Relaxed point defects in PbTeO3 (C2/c)

Each is one defect in a periodic cell, named by the atoms that it adds and removes. Nearby atoms may have rearranged, and its site needn't be the most stable one. Unless it was free, the lattice is the bulk crystal's, which may come from another functional.

Te in place of one O atom (O71Pb24Te25, charge +5, atomic moments summing to 0.7 μB), loosely relaxed in r2SCAN:
120
Lattice="0 9.3868 0 13.3687 2.3467 -0.052 5.3447 0 -17.4135" pbc="T T T"
Pb 6.877 1.076 -16.651
Pb 6.748 5.844 -16.724
O 17.899 3.139 -16.628
O 17.67 8.411 -16.511
O 15.19 2.993 -15.961
Pb 14.141 5.722 -15.982
Te 10.444 7.852 -15.971
Pb 13.757 10.641 -15.992
Te 10.404 3.31 -15.905
O 9.438 6.275 -15.917
O 9.757 1.556 -15.723
O 12.247 3.02 -15.652
O 12.13 7.105 -15.683
O 15.032 7.832 -15.69
O 7.255 3.986 -15.347
O 16.568 5.26 -15.193
O 7.425 8.709 -15.155
Te 16.821 3.404 -15.108
Te 16.721 8.109 -14.939
O 16.305 9.921 -14.365
O 6.179 1.69 -14.179
O 6.183 6.377 -14.168
O 10.189 3.795 -14.098
O 10.306 8.343 -14.128
Te 6.125 3.535 -13.926
Te 6.2 8.208 -13.816
O 13.632 10.282 -13.708
O 14.024 5.472 -13.628
Pb 8.89 5.734 -13.57
Pb 9.081 0.886 -13.55
Pb 12.463 7.766 -13.151
Pb 12.22 3.576 -12.927
O 7.543 3.705 -12.662
Te 15.148 10.389 -12.627
Te 15.457 5.813 -12.465
O 7.557 8.136 -12.484
O 11.066 1.529 -12.189
O 11.153 5.858 -12.238
O 16.028 4.018 -12.086
O 15.291 8.648 -11.967
Te 4.49 1.176 -11.147
Te 4.342 5.754 -11.117
O 4.81 7.569 -11.126
O 5.022 2.957 -11.041
O 13.717 10.941 -11.01
O 14.421 5.931 -10.918
O 12.012 8.597 -10.867
O 8.943 5.477 -10.569
Te 11.896 10.43 -10.584
Pb 7.391 3.707 -10.479
Te 10.835 5.701 -10.378
Pb 7.162 7.47 -10.393
O 6.069 5.439 -10.294
O 11.442 3.952 -10.237
O 6.395 0.584 -10.121
O 3.583 0.973 -9.523
O 3.447 5.583 -9.496
Pb 14.479 7.84 -9.496
Te 8.168 10.286 -9.491
Pb 14.561 3.586 -9.385
O 15.226 5.963 -7.996
O 15.237 11.045 -7.999
Pb 4.156 8.339 -7.897
Pb 4.313 3.487 -7.789
O 12.494 6.365 -7.623
O 12.505 10.923 -7.502
Pb 11.355 8.398 -7.276
Pb 11.291 3.434 -7.199
O 9.48 6.79 -7.088
O 6.897 2.781 -6.985
Te 7.659 6.61 -7.016
O 7.116 8.509 -6.872
O 13.645 4.02 -6.819
O 13.984 8.749 -6.788
Te 7.682 1.128 -6.702
O 9.53 10.68 -6.704
O 4.538 0.804 -6.579
O 4.63 5.457 -6.57
Te 13.963 5.866 -6.589
Te 14.106 10.598 -6.546
O 3.375 7.725 -5.6
O 3.566 3.075 -5.449
Te 3.4 5.883 -5.218
O 7.51 6.06 -5.246
Te 3.443 1.234 -5.119
O 11.374 8.187 -5.004
O 11.349 3.286 -4.914
O 7.45 10.38 -4.875
Pb 6.314 3.968 -4.527
Pb 9.823 6.219 -4.087
Pb 6.223 8.45 -4.113
Pb 9.824 10.767 -3.978
O 4.707 5.829 -3.852
O 4.766 1.094 -3.785
Te 12.681 3.461 -3.6
Te 12.632 8.212 -3.594
O 8.622 3.41 -3.537
O 8.577 8.071 -3.37
O 12.622 5.319 -3.316
O 12.554 10.023 -3.136
Te 1.986 3.625 -2.278
O 11.371 7.621 -2.33
Te 1.983 8.286 -2.238
O 2.237 1.763 -2.144
O 11.545 3.134 -2.145
O 6.59 4.418 -2.082
O 2.232 6.432 -2.09
O 9.237 5.527 -1.794
O 6.601 8.956 -1.773
Te 8.351 3.871 -1.738
O 9.162 10.227 -1.628
Pb 4.632 1.301 -1.492
Pb 4.666 5.944 -1.532
Te 8.42 8.514 -1.539
O 3.595 8.679 -1.357
O 3.571 3.972 -1.329
Pb 11.824 5.722 -1.011
O 0.794 3.903 -0.844
Pb 11.848 10.636 -0.757
O 0.869 8.557 -0.743

Te in place of one O atom (O71Pb24Te25, charge -1, atomic moments summing to 0.7 μB), loosely relaxed in r2SCAN:
120
Lattice="0 9.3868 0 13.3687 2.3467 -0.052 5.3447 0 -17.4135" pbc="T T T"
O 17.716 7.787 -16.982
O 15.158 2.679 -16.873
O 17.83 2.962 -16.823
Pb 6.696 5.843 -16.756
Pb 6.836 0.681 -16.74
O 15.083 7.768 -16.368
Pb 13.829 5.982 -16.033
Pb 13.873 10.249 -16.006
O 16.107 5.128 -15.939
Te 10.4 3.237 -15.732
O 12.312 8.008 -15.719
Te 10.446 8.097 -15.731
O 9.61 1.55 -15.552
O 12.2 2.745 -15.617
Te 16.409 3.304 -15.603
O 10.118 6.261 -15.562
Te 16.728 8.086 -15.386
O 16.325 9.915 -15.44
O 7.344 8.292 -15.154
O 7.56 4.47 -14.947
O 5.436 6.413 -14.836
Te 5.637 1.692 -13.925
O 10.347 3.773 -13.916
O 10.315 8.46 -13.878
O 14.095 6.053 -13.726
Te 6.176 7.948 -13.695
O 14.049 10.666 -13.673
Te 6.442 4.24 -13.453
Pb 9.327 5.836 -13.359
Pb 9.011 0.976 -13.162
Pb 12.547 3.283 -12.935
Pb 12.572 8.103 -12.777
O 7.629 8.45 -12.404
Te 15.467 10.594 -12.422
O 7.834 3.709 -12.271
Te 15.373 5.916 -12.343
O 11.344 1.362 -12.211
O 11.373 6.104 -12.178
O 15.528 8.76 -12.088
O 15.265 4.097 -11.934
O 14.174 6.473 -11.007
O 14.373 10.957 -10.937
Te 4.764 5.913 -10.807
Te 4.754 1.224 -10.719
O 4.999 3.076 -10.559
O 11.882 3.866 -10.553
O 4.957 7.76 -10.581
O 11.889 8.639 -10.474
O 9.361 10.014 -10.461
Te 11.192 10.381 -10.364
O 9.448 5.353 -10.263
Te 11.293 5.631 -10.338
Pb 7.585 8.301 -10.158
Pb 7.699 3.687 -10.03
O 6.375 5.541 -9.902
O 6.357 0.814 -9.827
Pb 14.595 3.407 -9.518
Pb 14.594 8.207 -9.487
O 3.587 5.593 -9.366
O 3.595 0.985 -9.214
O 15.132 6.211 -8.002
O 15.171 10.855 -7.963
Pb 4.193 3.609 -7.881
Pb 4.214 8.276 -7.876
O 12.43 10.976 -7.486
O 12.391 6.265 -7.402
Pb 11.247 3.508 -7.26
Pb 11.224 8.201 -7.292
Te 7.626 1.454 -7.026
O 6.874 3.162 -6.953
Te 7.643 6.154 -7.039
O 6.868 7.852 -6.963
O 9.436 1.905 -6.805
O 9.441 6.621 -6.792
O 13.785 4.055 -6.652
O 13.762 8.745 -6.653
O 4.508 5.481 -6.467
Te 14.009 5.911 -6.513
Te 13.996 10.599 -6.51
O 4.617 0.671 -6.4
O 3.356 2.972 -5.45
O 3.264 7.698 -5.346
O 7.442 5.707 -5.213
O 7.445 10.397 -5.193
Te 3.359 1.141 -5.096
Te 3.327 5.854 -5.056
O 11.242 3.341 -5.016
O 11.207 8.122 -5.045
Pb 6.21 3.8 -4.553
Pb 6.192 8.451 -4.587
Pb 9.704 6.126 -4.184
Pb 9.66 10.806 -4.183
O 4.71 5.784 -3.768
O 4.654 1.07 -3.723
Te 12.594 3.436 -3.698
Te 12.568 8.154 -3.732
O 8.435 8.014 -3.569
O 8.465 3.366 -3.545
O 12.636 5.279 -3.441
O 12.65 9.99 -3.431
O 2.157 6.319 -2.358
O 11.343 7.724 -2.383
O 11.401 3.033 -2.312
Te 1.881 8.168 -2.326
Te 1.925 3.449 -2.22
O 2.139 1.589 -2.039
O 6.459 4.304 -1.98
O 6.406 8.808 -1.925
O 9.038 5.481 -1.759
O 8.932 10.146 -1.786
Te 8.247 3.789 -1.707
Te 8.229 8.416 -1.731
Pb 4.63 1.078 -1.465
Pb 4.657 5.819 -1.489
O 3.552 3.832 -1.361
O 3.444 8.519 -1.323
Pb 11.738 5.873 -0.92
Pb 11.591 10.565 -0.877
O 0.753 8.269 -0.806
O 0.808 3.72 -0.739

Te in place of one O atom (O71Pb24Te25, charge -3, atomic moments summing to 0.6 μB), loosely relaxed in r2SCAN:
120
Lattice="0 9.3868 0 13.3687 2.3467 -0.052 5.3447 0 -17.4135" pbc="T T T"
O 17.672 7.815 -17.046
O 15.182 2.7 -16.802
O 17.85 2.932 -16.83
Pb 6.909 0.597 -16.617
Pb 6.759 5.989 -16.629
O 15.055 7.77 -16.397
Pb 13.864 5.977 -16.024
Pb 13.934 10.23 -16.034
O 16.197 5.124 -15.881
Te 10.367 3.183 -15.778
O 12.167 2.696 -15.724
O 12.275 7.933 -15.689
Te 10.396 8.042 -15.747
O 9.572 1.498 -15.614
Te 16.489 3.294 -15.552
O 10.07 6.204 -15.599
O 16.33 9.9 -15.457
O 7.377 8.1 -15.409
Te 16.756 8.07 -15.399
O 7.561 4.545 -14.843
O 5.348 6.236 -14.825
Te 5.812 1.5 -13.875
O 10.355 3.681 -13.949
O 10.277 8.429 -13.901
O 14.111 6.045 -13.711
O 14.078 10.678 -13.697
Te 6.469 7.641 -13.49
Te 6.32 4.349 -13.421
Pb 9.276 5.759 -13.368
Pb 9.019 1.034 -13.108
Pb 12.571 3.294 -13.008
Pb 12.521 8.094 -12.862
Te 15.453 5.891 -12.387
Te 15.485 10.579 -12.441
O 7.737 3.713 -12.252
O 11.449 1.366 -12.222
O 11.466 6.077 -12.209
O 7.79 8.593 -12.186
O 15.478 8.751 -12.065
O 15.341 4.061 -12.002
O 14.324 6.387 -10.97
O 14.404 10.979 -10.953
Te 4.739 1.221 -10.751
Te 4.863 6.02 -10.757
O 4.711 3.083 -10.641
O 11.95 3.85 -10.605
O 11.821 8.606 -10.519
Te 11.376 5.625 -10.381
Te 11.336 10.419 -10.371
O 9.532 5.345 -10.288
O 5.124 7.826 -10.312
O 9.465 10.281 -10.342
Pb 7.812 3.683 -10.052
Pb 7.7 8.542 -10.025
O 6.396 1.04 -9.859
O 6.376 5.448 -9.805
Pb 14.635 3.434 -9.558
Pb 14.64 8.198 -9.566
O 3.611 5.687 -9.334
O 3.608 0.914 -9.222
O 15.132 6.219 -8.011
O 15.108 10.843 -7.974
Pb 4.201 3.685 -7.946
Pb 4.186 8.253 -7.865
O 12.381 6.259 -7.394
O 12.362 10.962 -7.417
Pb 11.194 3.499 -7.258
Pb 11.198 8.181 -7.309
Te 7.584 1.479 -6.981
Te 7.6 6.163 -6.997
O 6.843 3.187 -6.893
O 6.849 7.871 -6.889
O 9.395 1.932 -6.776
O 9.41 6.603 -6.792
O 13.783 4.059 -6.655
O 13.72 8.749 -6.609
O 4.485 5.523 -6.465
Te 14.011 5.912 -6.521
Te 13.967 10.605 -6.495
O 4.637 0.681 -6.39
O 3.357 3 -5.47
O 3.212 7.704 -5.272
O 7.426 5.706 -5.173
O 7.431 10.4 -5.154
Te 3.374 1.174 -5.096
O 11.146 8.103 -5.072
O 11.187 3.357 -5.024
Te 3.298 5.855 -5.043
Pb 6.177 3.804 -4.505
Pb 6.151 8.473 -4.548
Pb 9.68 6.129 -4.127
Pb 9.643 10.808 -4.125
O 4.694 5.771 -3.765
Te 12.531 8.158 -3.782
O 4.697 1.137 -3.744
Te 12.569 3.448 -3.732
O 8.427 3.349 -3.481
O 12.615 5.294 -3.525
O 8.404 8.024 -3.533
O 12.584 9.999 -3.521
O 2.13 6.32 -2.49
O 11.327 7.716 -2.422
Te 1.819 8.166 -2.415
O 2.153 1.605 -2.322
O 11.4 3.045 -2.33
Te 1.859 3.465 -2.316
O 6.412 4.304 -1.927
O 6.369 8.837 -1.896
O 8.895 10.156 -1.756
Te 8.201 3.8 -1.651
O 8.975 5.496 -1.742
Te 8.185 8.429 -1.695
Pb 4.52 1.113 -1.487
O 3.501 3.815 -1.457
Pb 4.559 5.822 -1.487
O 3.426 8.502 -1.484
Pb 11.767 5.905 -0.88
O 0.73 8.21 -0.876
O 0.775 3.614 -0.813
Pb 11.626 10.584 -0.844

Te in place of one Pb atom (O72Pb23Te25, charge +2), loosely relaxed in r2SCAN:
120
Lattice="0 9.3868 0 13.3687 2.3467 -0.052 5.3447 0 -17.4135" pbc="T T T"
Pb 6.871 5.842 -16.737
O 18.032 3.044 -16.562
O 17.904 7.905 -16.587
Te 6.608 0.668 -16.405
O 15.288 2.778 -16.315
Pb 13.937 6.034 -15.99
O 15.189 7.913 -16.014
Pb 13.796 10.339 -15.968
Te 10.212 3.053 -15.789
Te 10.419 8.009 -15.818
O 9.856 6.224 -15.735
O 12.285 7.793 -15.68
O 9.323 1.415 -15.603
O 11.981 2.426 -15.642
O 16.412 5.163 -15.466
O 7.492 4.068 -15.267
O 6.903 8.556 -15.334
Te 16.636 3.346 -15.2
Te 16.816 8.033 -15.05
O 16.773 9.88 -14.792
O 6.271 1.623 -14.529
Te 6.241 3.481 -14.033
O 10.166 3.599 -13.976
O 6.064 6.254 -13.983
O 10.17 8.328 -13.973
O 13.926 5.945 -13.717
O 13.946 10.557 -13.715
Pb 9.074 5.667 -13.464
Te 5.814 8.007 -13.443
Pb 8.951 10.238 -13.212
Pb 12.37 3.175 -12.952
Pb 12.444 7.978 -12.826
O 7.393 3.382 -12.571
O 7.442 8.231 -12.508
Te 15.321 10.441 -12.421
Te 15.196 5.771 -12.337
O 11.201 6 -12.298
O 15.314 8.589 -12.154
O 11.211 10.605 -12.224
O 15.079 3.934 -12.03
O 4.923 7.405 -11.601
Te 4.685 5.537 -11.163
O 14.022 6.312 -10.981
O 14.162 10.765 -10.958
Te 4.723 1.105 -10.889
O 11.65 3.758 -10.652
O 4.956 2.917 -10.515
O 9.212 5.29 -10.55
Te 11.077 5.529 -10.47
O 11.81 8.498 -10.467
O 9.26 9.795 -10.495
Te 11.087 10.222 -10.373
Pb 7.565 3.6 -10.257
O 6.319 5.477 -10.239
Pb 7.634 8.11 -10.202
O 6.211 9.877 -9.946
O 3.467 0.64 -9.577
Pb 14.488 3.225 -9.599
O 3.605 5.675 -9.647
Pb 14.539 8.179 -9.621
O 15.196 6.368 -7.975
Pb 4.2 3.674 -7.859
O 15.162 10.762 -7.937
Pb 4.196 8.253 -7.833
O 12.448 6.414 -7.419
O 12.46 11.075 -7.426
Pb 11.344 3.661 -7.246
Pb 11.271 8.313 -7.152
Te 7.659 1.577 -7.102
Te 7.676 6.226 -7.057
O 6.844 3.259 -7.009
O 6.918 7.933 -6.959
O 9.448 2.089 -6.871
O 9.486 6.656 -6.83
O 13.835 4.158 -6.735
O 4.515 0.778 -6.544
O 4.504 5.588 -6.545
Te 14.051 6.006 -6.526
Te 14.019 10.732 -6.432
O 13.677 8.894 -6.273
O 3.435 3.092 -5.478
O 3.398 7.799 -5.351
O 7.478 1.126 -5.269
O 7.487 5.753 -5.239
Te 3.387 1.256 -5.124
Te 3.378 5.948 -5.086
O 11.318 3.552 -4.949
O 11.243 8.146 -4.861
Pb 6.286 3.817 -4.579
Pb 6.283 8.569 -4.6
Pb 9.744 1.561 -4.312
Pb 9.719 6.135 -4.222
O 4.743 1.168 -3.81
O 4.738 5.792 -3.788
Te 12.692 8.302 -3.668
O 8.536 3.438 -3.552
Te 12.605 3.579 -3.561
O 8.519 8.085 -3.569
O 12.642 10.147 -3.306
O 12.59 5.41 -3.168
O 11.394 3.066 -2.224
Te 2 3.62 -2.191
O 2.247 1.777 -2.059
O 11.638 7.958 -2.131
Te 2.056 8.407 -2.123
O 2.18 6.553 -1.971
O 6.553 4.225 -1.863
O 6.622 9.133 -1.919
O 9.278 10.212 -1.858
O 9.082 5.581 -1.791
Te 8.388 8.555 -1.753
Te 8.386 3.851 -1.707
Pb 4.78 1.326 -1.533
Pb 4.846 5.89 -1.506
O 3.582 4.041 -1.269
O 3.667 8.737 -1.25
Pb 11.618 10.435 -1.043
Pb 11.854 6.044 -0.862
O 0.858 3.927 -0.719
O 0.914 8.695 -0.589

Te in place of one Pb atom (O72Pb23Te25, charge +1, atomic moments summing to 0.7 μB), loosely relaxed in r2SCAN:
120
Lattice="0 9.3868 0 13.3687 2.3467 -0.052 5.3447 0 -17.4135" pbc="T T T"
O 17.908 2.912 -16.808
O 17.871 7.916 -16.594
Te 6.495 0.656 -16.487
Pb 6.832 5.777 -16.535
O 15.235 2.746 -16.343
Pb 13.95 6.045 -16.014
O 15.18 7.939 -15.944
Pb 13.748 10.372 -15.947
O 9.805 6.305 -15.81
Te 10.418 8.066 -15.848
Te 10.145 3.1 -15.717
O 16.369 5.173 -15.659
O 12.271 7.795 -15.677
O 11.916 2.467 -15.578
O 9.253 1.467 -15.532
O 6.818 8.537 -15.399
Te 16.666 3.372 -15.338
O 7.502 4.03 -15.047
Te 16.837 8.01 -15.016
O 5.909 1.649 -14.933
O 16.784 9.856 -14.733
O 6.039 6.301 -14.072
O 10.186 8.417 -13.997
O 10.139 3.649 -13.904
Te 6.417 3.305 -13.687
O 13.961 5.916 -13.732
O 13.944 10.623 -13.705
Te 5.803 8.042 -13.497
Pb 9.02 5.762 -13.412
Pb 8.977 10.218 -13.188
Pb 12.328 3.237 -12.928
Pb 12.481 7.984 -12.867
O 7.462 8.239 -12.581
Te 15.357 10.443 -12.459
O 7.509 4.172 -12.3
Te 15.212 5.775 -12.33
O 11.212 6.058 -12.255
O 15.306 8.588 -12.232
O 11.221 10.629 -12.223
O 15.09 3.948 -11.982
O 5.012 7.394 -11.605
Te 4.798 5.531 -11.116
O 14.016 6.35 -11.011
O 14.262 10.741 -10.937
Te 4.765 1.154 -10.844
O 11.51 3.801 -10.638
O 5.055 2.959 -10.484
O 11.889 8.525 -10.488
O 9.314 9.738 -10.497
Te 11.165 5.63 -10.417
Te 11.119 10.225 -10.373
O 9.28 5.585 -10.334
Pb 7.631 8.078 -10.241
Pb 7.754 3.809 -10.117
O 6.291 5.557 -9.972
O 6.239 9.872 -9.926
O 3.586 5.687 -9.703
Pb 14.559 8.223 -9.654
Pb 14.545 3.207 -9.586
O 3.508 0.721 -9.511
O 15.2 6.321 -8.031
Pb 4.228 3.709 -7.877
O 15.19 10.75 -7.935
Pb 4.235 8.207 -7.82
O 12.47 11.036 -7.459
O 12.45 6.373 -7.428
Pb 11.342 3.618 -7.278
Pb 11.271 8.273 -7.168
Te 7.637 1.571 -7.079
Te 7.696 6.188 -7.034
O 6.917 7.887 -6.973
O 9.43 2.081 -6.879
O 6.82 3.248 -6.949
O 13.847 4.12 -6.769
O 9.497 6.64 -6.776
O 4.437 5.64 -6.58
Te 14.073 5.968 -6.571
O 4.587 0.703 -6.5
Te 14.023 10.697 -6.448
O 13.702 8.85 -6.34
O 3.487 3.058 -5.514
O 3.345 7.791 -5.315
O 7.488 1.095 -5.249
O 7.48 5.729 -5.217
Te 3.409 1.227 -5.136
Te 3.356 5.938 -5.068
O 11.323 3.517 -4.99
O 11.249 8.099 -4.897
Pb 6.276 8.549 -4.587
Pb 6.274 3.802 -4.519
Pb 9.739 1.539 -4.276
Pb 9.728 6.114 -4.196
O 4.728 1.138 -3.785
O 4.764 5.789 -3.821
Te 12.712 8.244 -3.715
Te 12.609 3.532 -3.603
O 8.506 8.047 -3.551
O 8.541 3.427 -3.532
O 12.689 10.09 -3.397
O 12.584 5.357 -3.189
O 11.387 2.986 -2.292
Te 1.986 3.604 -2.183
O 2.233 6.472 -2.189
O 11.654 7.922 -2.178
Te 2.004 8.325 -2.217
O 2.247 1.754 -2.097
O 6.56 4.267 -1.868
O 6.57 9.057 -1.91
O 9.202 10.203 -1.872
Te 8.375 3.834 -1.684
O 9.117 5.547 -1.745
Te 8.35 8.535 -1.741
Pb 4.679 1.268 -1.502
Pb 4.777 5.913 -1.515
O 3.605 3.991 -1.312
O 3.586 8.669 -1.271
Pb 11.665 10.38 -1.056
Pb 11.872 6.021 -0.861
O 0.878 3.861 -0.679
O 0.83 8.477 -0.717
